Relaxed structures: monolayer MoSSe (S side down) on Pd(100)

The learned potential PET-MAD placed the sheet on the contact. DFT then relaxed the sheet and the contact's outer planes.

The sheet on a slab of the contact (Mo5Pd30S5Se5), relaxed in r2SCAN+rVV10:
45
Lattice="0 5.6061 0 -8.0916 -2.803 0 0 0 27.2937" pbc="T T F"
Pd -5.394 0 7.04
Pd -2.697 0 7.04
Pd 0 0 7.04
Pd -5.394 2.803 7.04
Pd -2.697 2.803 7.04
Pd 0 2.803 7.04
Pd -6.743 -1.401 8.965
Pd -4.046 -1.401 8.965
Pd -6.743 1.401 8.965
Pd -4.046 1.402 8.965
Pd -1.349 1.401 8.965
Pd -1.349 4.205 8.965
Pd -5.394 0 10.901
Pd -2.697 0 10.901
Pd 0 0 10.901
Pd -5.394 2.803 10.901
Pd -2.697 2.803 10.901
Pd 0 2.803 10.901
Pd -6.743 -1.401 12.848
Pd -4.046 -1.402 12.848
Pd -6.743 1.401 12.848
Pd -4.046 1.402 12.848
Pd -1.349 1.401 12.848
Pd -1.349 4.205 12.848
Pd -5.41 -0.005 14.832
Pd -2.706 -0.01 14.824
Pd -5.384 2.796 14.825
Pd -2.682 2.796 14.842
Pd 0 5.595 14.823
Pd -0.004 2.795 14.864
S -6.366 0.006 17.023
S -1.531 2.804 17.005
S -3.127 0.023 17.069
S -8.002 2.832 17.081
S -4.782 2.82 17.057
Mo -6.38 -1.836 18.596
Mo -7.998 0.955 18.58
Mo -4.763 0.959 18.589
Mo -1.525 0.97 18.596
Mo -3.142 3.759 18.584
Se -6.382 0.032 20.28
Se -3.144 0.023 20.28
Se -7.999 2.824 20.28
Se -4.759 2.83 20.28
Se -1.524 2.837 20.278

The sheet on a slab of the contact (Mo5Pd36S5Se5), relaxed in r2SCAN+rVV10:
51
Lattice="0 5.6061 0 -8.0916 -2.803 0 0 0 29.2536" pbc="T T F"
Pd -6.743 -1.401 7.054
Pd -4.046 -1.401 7.054
Pd -6.743 1.401 7.054
Pd -4.046 1.402 7.054
Pd -1.349 1.401 7.054
Pd -1.349 4.205 7.054
Pd -5.394 0 8.982
Pd -2.697 0 8.982
Pd 0 0 8.982
Pd -5.394 2.803 8.982
Pd -2.697 2.803 8.982
Pd 0 2.803 8.982
Pd -6.743 -1.401 10.912
Pd -4.046 -1.401 10.912
Pd -6.743 1.401 10.912
Pd -4.046 1.402 10.912
Pd -1.349 1.401 10.912
Pd -1.349 4.205 10.912
Pd -5.394 0 12.853
Pd -2.697 0 12.853
Pd 0 0 12.853
Pd -5.394 2.803 12.853
Pd -2.697 2.803 12.853
Pd 0 2.803 12.853
Pd -6.743 -1.401 14.802
Pd -4.046 -1.402 14.802
Pd -6.743 1.401 14.802
Pd -4.046 1.402 14.802
Pd -1.349 1.401 14.802
Pd -1.349 4.205 14.802
Pd -5.406 -0.006 16.787
Pd -2.701 -0.01 16.778
Pd -8.09 2.792 16.776
Pd -5.387 2.797 16.782
Pd -2.687 2.796 16.802
Pd -0.005 2.794 16.821
S -6.336 0.006 18.974
S -3.1 0.022 19.016
S -7.972 2.831 19.025
S -4.751 2.817 19.001
S -1.5 2.803 18.952
Mo -6.349 -1.839 20.542
Mo -7.968 0.96 20.528
Mo -4.733 0.961 20.538
Mo -1.496 0.966 20.541
Mo -3.114 3.762 20.531
Se -6.353 0.032 22.226
Se -3.114 0.023 22.229
Se -7.969 2.824 22.23
Se -4.73 2.831 22.229
Se -1.495 2.837 22.22
